Relaxed crystal structures

Zr3SiN (Cmcm), relaxed in r2SCAN+rVV10:
{"group": "Cmcm", "cell": {"a": 3.465, "b": 11.088, "c": 8.591}, "sites": [["Zr", "4c", 0, 0.0592, 0.25], ["Zr", "8f", 0, 0.3688, 0.0526], ["Si", "4c", 0, 0.7467, 0.25], ["N", "4a", 0, 0, 0]]}

Zr3SiO (Cmcm), relaxed in PBEsol:
{"group": "Cmcm", "cell": {"a": 3.489, "b": 10.894, "c": 8.456}, "sites": [["Zr", "4c", 0, 0.0583, 0.25], ["Zr", "8f", 0, 0.3635, 0.0544], ["Si", "4c", 0, 0.7456, 0.25], ["O", "4a", 0, 0, 0]]}

YFe2SiC (Cmcm), relaxed in r2SCAN+rVV10:
{"group": "Cmcm", "cell": {"a": 3.599, "b": 10.634, "c": 7.029}, "sites": [["Y", "4c", 0, 0.4576, 0.25], ["Fe", "8f", 0, 0.1667, 0.0551], ["Si", "4c", 0, 0.7332, 0.25], ["C", "4a", 0, 0, 0]]}

Hf3SiO (Cmcm), relaxed in r2SCAN+rVV10:
{"group": "Cmcm", "cell": {"a": 3.428, "b": 10.954, "c": 8.347}, "sites": [["Hf", "4c", 0, 0.0578, 0.25], ["Hf", "8f", 0, 0.359, 0.0558], ["Si", "4c", 0, 0.7423, 0.25], ["O", "4a", 0, 0, 0]]}

V3SiN (Cmcm), relaxed in r2SCAN+rVV10:
{"group": "Cmcm", "cell": {"a": 3, "b": 9.759, "c": 7.637}, "sites": [["V", "4c", 0, 0.0469, 0.25], ["V", "8f", 0, 0.3671, 0.0455], ["Si", "4c", 0, 0.7461, 0.25], ["N", "4a", 0, 0, 0]]}

V3SiC (Cmcm), relaxed in r2SCAN+rVV10:
{"group": "Cmcm", "cell": {"a": 3.041, "b": 9.666, "c": 7.749}, "sites": [["V", "4c", 0, 0.0474, 0.25], ["V", "8f", 0, 0.3654, 0.0499], ["Si", "4c", 0, 0.7464, 0.25], ["C", "4a", 0, 0, 0]]}
